Relaxed structures: amorphous Zn40In36Al24 oxide

A learned potential made each cell by melting and quenching, and DFT then relaxed it at 0 K.

A cell of the glass, with its volume free (Al10In16O56Zn17), relaxed in r2SCAN+rVV10:
99
Lattice="10.7058 0 0 0 10.7058 0 0 0 10.7058" pbc="T T T"
O 5.026 3.324 0.1
In 6.954 9.659 0.125
O 2.592 2.07 0.18
Zn 10.215 9.623 0.201
Zn 3.168 4.063 0.298
O 10.562 2.061 0.413
O 7.809 3.608 0.356
Al 4.097 9.393 0.564
O 6.846 6.127 0.763
Al 0.575 6.493 0.902
O 7.184 0.908 1.113
O 4.115 5.923 1.085
O 1.521 4.863 1.243
O 5.5 8.556 1.26
In 8.547 5.228 1.483
O 8.688 9.215 1.479
Zn 6.019 2.473 1.594
Al 5.524 6.829 1.658
Zn 0.53 3.235 1.8
O 3.008 9.986 1.778
Zn 2.921 1.25 1.961
O 1.837 7.353 2.059
O 10.038 6.571 2.226
O 4.568 1.779 2.684
O 9.661 3.822 2.821
In 2.778 5.677 2.815
Al 2.111 8.897 2.824
In 7.88 10.627 2.83
Zn 9.803 8.34 2.984
O 0.53 9.68 2.955
O 1.59 2.167 3.072
O 6.994 3.117 3.198
O 5.431 6.705 3.444
O 9.178 1.219 3.789
O 7.923 5.689 3.757
Al 8.578 2.875 3.879
O 3.839 4.321 3.887
O 6.197 0.096 4.077
In 0.505 0.72 4.129
In 5.878 4.531 4.209
In 9.975 5.477 4.153
Al 4.888 1.288 4.303
O 8.389 8.973 4.31
O 1.302 5.115 4.427
Zn 7.202 7.333 4.373
O 2.995 8.634 4.372
Zn 2.23 3.38 4.664
O 10.53 7.25 5.073
Zn 4.481 7.482 5.067
O 3.463 0.624 5.178
O 5.448 2.467 5.509
O 8.798 3.394 5.581
O 0.897 2.098 5.707
Al 2.765 9.792 5.702
O 1.03 10.101 5.748
In 7.127 10.077 5.718
O 6.204 8.173 5.928
O 6.211 5.397 6.088
In 1.399 6.325 6.238
O 3.437 6.513 6.349
In 10.128 8.877 6.258
O 9.059 0.029 6.606
O 2.816 3.705 6.685
Zn 2.551 1.653 6.802
In 9.935 2.02 6.886
Zn 7.574 4.145 6.928
Al 5.511 1.94 7.182
In 4.463 4.89 7.219
O 6.398 0.416 7.365
O 3.285 9.461 7.352
O 0.378 4.939 7.566
In 6.835 7.135 7.734
O 0.737 7.799 7.651
O 8.779 8.109 7.732
O 4.038 1.433 8.025
O 6.005 3.405 8.015
Al 1.744 3.978 8.092
Zn 8.08 9.984 8.205
Zn 4.885 9.998 8.324
O 7.959 5.441 8.408
O 1.139 2.358 8.469
O 8.924 2.741 8.501
O 5.285 6.09 8.786
Zn 9.647 4.506 8.944
O 6.475 8.882 8.915
In 1.867 8.965 8.898
Zn 10.004 7.129 8.986
O 2.831 4.841 9.174
O 0.939 10.544 9.823
Zn 4.315 1.745 9.921
In 6.434 4.631 9.853
Zn 3.734 6.481 9.894
O 8.732 10.543 9.862
Al 1.138 1.548 10.039
O 3.39 8.321 10.083
O 4.905 10.632 10.304
In 8.627 1.843 10.439
O 10.022 5.623 10.47
O 0.425 7.927 10.459

A cell of the glass, with its volume free (Al11In15O57Zn18), relaxed in r2SCAN+rVV10:
101
Lattice="10.786 0 0 0 10.786 0 0 0 10.786" pbc="T T T"
O 8.451 10.745 0.013
O 6.134 2.954 0.063
In 9.856 9.02 0.161
Al 2.206 7.38 0.278
O 6.482 5.704 0.422
In 9.628 3.704 0.694
In 4.638 4.665 0.718
O 0.442 7.529 0.703
Al 6.486 7.507 0.683
In 3.741 9.874 0.726
Zn 6.7 10.411 0.673
O 8.212 7.982 0.817
O 2.958 3.476 0.871
O 3.483 6.369 1.101
O 0.635 4.595 1.358
O 2.753 0.723 1.479
O 5.553 8.97 1.52
Zn 8.901 0.608 1.897
Zn 6.68 2.642 1.929
Zn 10.552 6.235 1.938
O 2.549 8.554 1.888
O 8.788 2.476 2.142
O 9.945 9.832 2.232
O 8.914 5.105 2.296
O 6.74 0.791 2.378
Zn 6.994 5.342 2.493
Zn 2.127 4.059 2.56
O 5.549 4.062 2.666
O 6.648 7.192 2.695
In 8.598 8.149 2.948
Zn 3.403 7.09 3.006
In 0.932 9.07 3.117
Al 5.739 8.738 3.347
Zn 3.052 1.037 3.362
O 10.416 7.36 3.531
In 9.478 3.659 3.801
O 2.878 5.401 3.805
O 4.748 10.309 3.847
Al 6.1 0.7 4.04
O 2.531 2.787 3.988
O 7.296 9.335 4.033
O 1.751 10.653 4.299
O 4.711 7.803 4.468
O 2.091 8.03 4.543
In 4.363 4.007 4.607
O 5.155 2.036 4.831
O 10.38 1.983 4.818
Zn 1.316 6.339 4.759
O 0.166 4.748 4.89
O 7.974 3.626 5.149
Al 0.434 0.501 5.34
O 7.375 0.812 5.317
O 5.792 5.39 5.511
In 3.31 9.376 5.48
O 10.108 9.935 5.511
In 1.393 3.181 5.822
Al 5.317 7.038 5.955
In 7.991 9.731 6.072
Zn 8.751 2.114 6.152
Al 7.234 4.74 6.393
O 8.665 5.866 6.397
O 3.192 4.085 6.508
Al 10.296 5.355 6.503
O 1.455 1.244 6.577
O 6.48 8.238 6.628
O 0.605 6.709 6.705
In 5.961 1.561 6.796
Zn 10.771 8.621 6.849
O 4.41 10.466 6.883
O 4.071 7.246 7.208
O 10.726 3.912 7.378
O 1.836 9.105 7.383
O 6.94 3.299 7.474
Zn 3.007 0.915 7.563
Zn 7.977 7.232 7.707
O 9.448 1.558 7.837
Zn 2.213 7.056 7.814
O 9.018 8.795 7.754
O 7.043 0.022 7.894
O 6.739 5.833 7.994
O 4.44 2.181 8.143
Al 3.553 3.739 8.193
In 5.555 9.412 8.357
Al 10.137 2.905 8.712
Zn 8.919 0.003 8.829
Zn 4.994 6.517 8.805
O 2.097 3.306 9.05
Al 1.708 9.736 9.037
O 4.576 4.7 9.274
O 2.565 0.43 9.361
In 6.909 4.31 9.391
O 0.036 9.948 9.446
O 8.975 4.052 9.571
O 1.994 6.341 9.58
Zn 5.187 1.692 9.839
O 5.856 7.936 9.796
O 2.753 8.738 10.048
O 5.23 10.658 10.191
O 10.736 2.311 10.325
Zn 1.767 4.684 10.4
In 1.95 1.866 10.677

A cell of the glass, with its volume free (Al10In16O56Zn17), relaxed in r2SCAN+rVV10:
99
Lattice="10.7555 0 0 0 10.7555 0 0 0 10.7555" pbc="T T T"
O 1.134 7.442 0.016
O 8.691 0.878 0.406
In 1.375 3.723 0.522
O 4.103 6.985 0.454
Zn 2.718 8.332 0.476
Al 10.025 10.488 0.544
O 5.635 0.996 0.591
O 9.352 8.896 0.629
O 3.331 4.32 0.749
O 8.468 6.422 0.921
O 7.833 3.434 1.117
Zn 9.532 2.488 1.186
Zn 6.72 10.037 1.264
In 4.267 2.425 1.446
In 10.431 7.037 1.384
O 5.905 5.196 1.839
O 0.792 5.316 1.952
Zn 6.933 6.827 2.086
O 2.771 9.38 2.114
O 0.172 10.67 2.061
O 0.313 2.827 2.185
Zn 3.997 5.584 2.205
O 5.842 8.451 2.192
O 2.77 1.447 2.529
Al 6.876 3.932 2.512
Al 1.797 10.734 2.736
Al 4.18 8.576 2.856
O 7.73 10.248 2.937
O 6.158 2.378 3.116
O 10.531 7.967 3.215
O 3.823 3.774 3.342
Al 0.346 4.215 3.297
Zn 9.679 9.688 3.313
O 3.857 7.003 3.553
O 7.917 7.322 3.887
Al 2.76 2.489 3.984
O 4.672 9.854 3.984
In 7.601 1.179 4.128
O 7.125 4.556 4.155
O 9.967 5.226 4.211
O 9.199 2.465 4.259
Al 9.613 6.958 4.3
In 6.599 9.044 4.318
O 1.628 0.238 4.506
O 1.272 3.248 4.597
In 5.278 3.445 4.932
O 9.352 10.609 5.025
In 0.011 1.435 5.239
Zn 6.765 6.226 5.174
O 3.841 1.889 5.257
In 8.711 4.041 5.528
In 3.545 10.563 5.491
In 3.98 6.835 5.712
O 10.078 7.593 5.849
O 5.88 7.819 5.787
O 6.726 0.173 5.862
O 2.036 6.013 5.862
Zn 1.163 7.752 6.054
O 2.892 8.608 6.149
O 5.122 5.125 6.176
O 6.822 2.916 6.376
O 7.981 5.632 6.666
Zn 8.53 10.193 6.715
O 10.324 3.452 6.8
In 1.455 4.41 6.893
Al 6.717 1.373 7.207
O 0.178 0.769 7.302
Zn 9.094 7.024 7.371
Zn 1.993 1.192 7.582
O 3.315 10.607 7.58
O 2.576 2.925 7.672
In 6.467 4.841 7.902
O 8.235 1.029 8.037
Al 3.018 8.837 8.051
O 8.904 8.934 8.073
O 1.252 8.295 8.167
Zn 10.669 9.766 8.326
O 4.014 7.364 8.354
In 9.768 2.367 8.491
O 5.613 1.354 8.594
Zn 4.039 2.581 8.861
O 1.643 5.389 8.898
O 7.891 3.593 9.099
O 9.791 6.575 9.123
O 4.98 4.206 9.163
Al 0.744 6.888 9.184
O 6.866 6.43 9.352
In 3.579 5.6 9.718
Zn 5.031 10.581 9.727
Zn 5.37 7.665 9.83
O 3.34 9.566 9.813
In 8.244 7.976 9.912
O 0.37 10.695 9.958
Zn 2.169 0.316 10.237
In 7.141 1.972 10.228
O 10.516 3.075 10.227
O 6.47 9.263 10.19
O 2.984 1.962 10.449
Zn 8.024 4.992 10.484

A cell of the glass, with its volume free (Al11In15O56Zn17), relaxed in r2SCAN+rVV10:
99
Lattice="10.6762 0 0 0 10.6762 0 0 0 10.6762" pbc="T T T"
O 1.997 0.201 0.015
O 0.676 4.813 0.156
O 5.074 7.733 0.492
Zn 8.899 8.821 0.964
O 0.036 1.477 1.067
O 4.954 3.519 1.14
O 9.732 7.042 1.07
In 1.311 6.425 1.348
O 8.866 4.347 1.374
O 4.004 10.618 1.423
O 2.354 2.846 1.625
In 6.944 3.559 1.573
In 3.378 8.668 1.607
O 7.567 1.402 1.685
In 0.231 3.44 1.795
Zn 2.013 0.849 1.934
Zn 5.924 0.134 2.012
Al 9.329 0.983 2.07
Zn 6.127 7.418 2.133
O 7.143 9.122 2.205
O 3.275 5.714 2.447
O 1.667 8.08 2.537
O 9.571 9.948 2.505
O 6.94 5.834 2.778
In 3.812 3.741 2.924
In 9.062 5.934 2.903
O 0.397 5.272 3.046
O 9.802 2.242 3.216
O 4.554 7.972 3.316
Zn 0.348 8.901 3.514
O 5.877 3.383 3.634
Al 8.244 9.29 3.716
O 1.798 0.281 3.763
O 5.174 0.504 3.867
Al 3.735 6.541 3.943
O 9.233 7.766 3.924
O 2.325 3.861 4.456
Al 1.274 5.295 4.592
Zn 5.178 9.29 4.585
Al 5.754 1.958 4.683
Zn 8.853 2.602 4.803
O 8.672 4.577 4.773
In 6.712 5.201 4.815
O 2.308 6.659 4.911
O 9.052 10.469 4.89
O 6.98 9.054 5.003
Zn 3.309 0.573 5.054
O 4.738 5.582 5.106
In 0.335 0.304 5.375
O 7.243 1.849 5.531
O 0.544 8.871 5.539
O 4.381 2.253 5.75
Zn 1.474 2.846 5.836
Zn 9.47 7.994 5.861
O 10.331 2.201 6.047
O 0.284 5.209 6.032
O 3.82 9.321 6.018
Zn 2.215 8.153 6.141
Zn 4.06 4.183 6.397
O 8.023 6.368 6.352
In 7.562 10.615 6.378
O 2.017 0.948 6.497
Al 9.284 5.085 6.608
O 2.38 3.749 7.346
O 5.719 0.145 7.418
O 8.668 8.894 7.352
O 8.495 3.797 7.565
Al 4.623 9.481 7.587
Zn 5.089 1.954 7.652
O 5.601 3.844 7.691
Zn 9.633 2.246 7.87
O 2.343 7.336 7.922
In 1.408 5.429 8.132
In 7.463 7.304 8.097
O 8.433 0.662 8.228
Zn 2.091 1.855 8.193
O 5.48 8.017 8.242
O 10.049 5.862 8.323
Al 7.074 4.097 8.596
Al 9.139 9.746 8.875
O 0.212 9.883 8.925
O 3.596 9.678 8.997
O 0.409 2.02 9.091
Zn 1.739 8.862 9.147
O 3.761 1.821 9.299
O 7.362 5.673 9.378
In 3.965 7.038 9.447
O 3.166 5.178 9.452
O 8.031 8.553 9.787
O 7.221 3.114 10.043
In 7.496 1.13 10.12
Al 0.325 0.614 10.181
Zn 6.19 8.953 10.204
Al 3.806 0.263 10.271
In 9.344 5.527 10.28
O 5.734 0.117 10.366
In 3.367 3.499 10.523
O 9.216 10.634 10.56
O 2.34 7.714 10.658

A cell of the glass, with its volume free (Al10In16O57Zn18), relaxed in r2SCAN+rVV10:
101
Lattice="10.8379 0 0 0 10.8379 0 0 0 10.8379" pbc="T T T"
O 10.208 0.377 0.077
Al 6.652 5.679 0.074
Zn 3.889 4.579 0.201
Al 9.702 6.123 0.327
In 6.4 2.482 0.403
In 1.948 7.431 0.536
O 10.704 7.499 0.647
O 4.895 9.14 0.55
In 6.805 9.947 0.672
O 2.5 3.653 1.127
O 8.051 6.243 1.076
In 10.472 9.507 1.128
O 10.38 4.769 1.231
O 5.254 5.718 1.172
Zn 9.809 1.808 1.261
Al 2.357 1.889 1.335
O 8.239 2.884 1.633
Zn 4.809 7.613 1.681
O 6.155 0.712 1.897
Al 1.033 4.148 1.941
O 8.445 9.22 1.887
O 5.111 3.054 1.972
O 0.739 2.327 2.151
O 3.304 0.706 2.325
O 2.938 7.908 2.259
In 8.718 4.655 2.718
Zn 7.783 7.527 2.694
O 9.392 0.854 3.05
Al 4.827 1.586 2.988
Zn 7.62 1.632 2.983
Zn 5.236 4.677 3.031
O 0.507 9.255 2.976
O 1.396 5.241 3.231
O 5.982 7.766 3.188
In 2.502 9.862 3.554
Zn 2.686 6.601 3.708
Zn 8.903 9.998 3.723
O 7.007 4.718 3.899
O 9.007 6.696 4.003
In 10.807 1.872 4.183
O 9.897 3.806 4.186
Zn 10.532 7.987 4.236
O 6.261 1.69 4.279
O 3.867 2.419 4.3
O 4.118 5.478 4.36
O 1.592 0.552 4.7
O 7.316 9.804 4.827
O 3.107 8.221 4.891
O 4.611 10.477 4.913
In 5.258 8.414 4.98
In 0.516 4.964 5.121
Al 6.238 0.257 5.31
Al 2.627 1.829 5.342
O 0.875 7.012 5.345
O 9.973 9.549 5.466
O 1.332 3.014 5.613
In 7.639 5.718 5.592
Zn 5.162 2.646 5.812
O 9.72 1.596 5.994
Al 4.382 5.56 6.072
O 5.769 6.699 6.22
Al 2.111 7.733 6.429
Zn 8.24 9.013 6.36
Al 10.057 0.004 6.662
O 6.514 1.263 6.788
Zn 8.134 2.424 6.825
O 3.462 1.522 6.85
O 4.848 4.123 6.918
O 2.998 6.245 6.91
O 8.303 7.221 7.019
O 5.851 9.312 7
Zn 3.995 10.46 7.002
O 7.674 4.284 7.176
O 0.025 4.91 7.191
O 2.652 9.191 7.264
In 0.332 2.678 7.514
O 8.689 10.456 7.733
O 0.487 0.388 7.825
Zn 9.993 6.699 7.785
O 0.872 7.562 8.03
In 6.463 7.663 8.189
In 1.757 5.463 8.43
O 9.359 2.484 8.548
Zn 5.941 4.335 8.499
In 6.528 10.757 8.501
O 1.864 3.4 8.68
In 1.299 9.567 8.729
In 3.437 2.046 8.911
O 4.479 0.152 8.976
Zn 8.737 4.246 8.951
Zn 9.185 0.726 9.367
O 5.938 6.155 9.371
O 9.572 5.855 9.48
O 7.164 9.023 9.613
O 4.833 3.274 9.842
O 7.316 0.886 10.205
O 2.64 5.934 10.23
O 7.261 4.15 10.255
O 2.55 1.164 10.61
O 1.745 9.376 10.701
Zn 3.622 10.386 10.786

A cell of the glass, with its volume free (Al10In16O56Zn17), relaxed in r2SCAN+rVV10:
99
Lattice="10.7574 0 0 0 10.7574 0 0 0 10.7574" pbc="T T T"
Al 0.777 5.05 0.135
O 6.437 1.438 0.161
In 8.628 5.531 0.164
O 10.073 9.418 0.161
Al 6.111 3.263 0.58
Zn 0.915 1.707 0.69
Zn 0.651 8.076 0.697
In 3.67 8.765 0.74
O 10.558 6.245 1
O 4.762 4.562 1.073
O 2.889 1.888 1.152
O 0.747 3.715 1.356
O 7.456 9.541 1.357
O 4.495 10.579 1.484
O 5.046 7.449 1.622
O 7.353 5.786 1.774
In 2.8 3.841 1.897
O 0.487 0.581 2.114
In 6.553 0.621 2.088
O 2.02 8.514 2.051
O 6.505 2.984 2.285
Al 4.812 5.858 2.265
In 9.669 9.948 2.298
In 7.005 7.812 2.404
O 8.944 3.723 2.729
Zn 10.515 4.741 2.709
In 3.431 0.822 3.002
O 8.418 0.775 2.981
O 3.192 5.628 3.019
O 9.024 8.044 3.003
Al 7.315 4.475 3.139
Zn 2.052 7.216 3.391
Al 8.744 2.298 3.748
O 5.717 5.225 3.661
O 3.099 2.854 3.774
O 0.228 6.122 3.935
O 5.421 0.577 3.968
Zn 0.52 0.973 3.958
Al 9.409 6.894 4.241
O 8.169 5.641 4.41
O 6.268 8.071 4.352
O 10.532 9.909 4.407
O 2.309 0.417 4.73
O 10.12 2.203 4.84
In 4.22 4.342 4.791
O 7.486 3.03 4.851
Zn 5.606 9.657 4.984
O 2.094 7.792 5.235
Zn 2.484 2.214 5.649
In 6.761 6.567 5.746
Zn 9.15 9.473 5.686
In 6.195 1.619 5.809
In 1.34 9.597 5.819
O 9.355 7.559 5.894
O 7.948 0.217 5.987
O 2.588 4.942 5.987
In 0.976 6.181 5.96
Zn 8.683 4.007 6.12
O 4.305 2.598 6.274
O 5.179 5.403 6.419
Zn 9.734 1.179 6.48
O 5.41 10.518 6.688
O 10.364 4.842 6.777
O 1.229 2.038 7.035
O 10.487 10.254 7.228
O 7.797 5.377 7.269
Al 3.658 5.489 7.279
O 6.775 8.048 7.289
Zn 7.181 9.92 7.473
O 9.004 2.506 7.75
O 2.374 9.647 7.704
O 0.669 7.238 7.849
O 6.237 2.531 7.872
In 9.411 6.584 7.904
O 3.512 7.066 8.004
Zn 4.248 10.144 8.134
Al 4.426 2.646 8.171
In 0.129 3.312 8.214
Zn 1.77 0.718 8.36
O 3.44 4.162 8.394
Zn 6.659 4.458 8.462
Al 2.111 8.032 8.469
O 3.656 1.14 8.796
In 5.563 7.497 8.828
O 8.139 10.497 9.067
Zn 10.186 10.444 9.201
In 7.69 1.803 9.254
O 5.438 5.616 9.462
O 0.4 1.448 9.612
O 10.376 4.766 9.606
O 8.286 7.175 9.641
O 4.896 9.198 9.72
O 4.832 3.052 10.007
Al 4.048 4.669 10.065
O 2.091 8.319 10.163
O 7.518 3.823 10.269
Zn 8.175 9 10.402
Zn 4.306 1.145 10.686
O 2.488 5.152 10.732
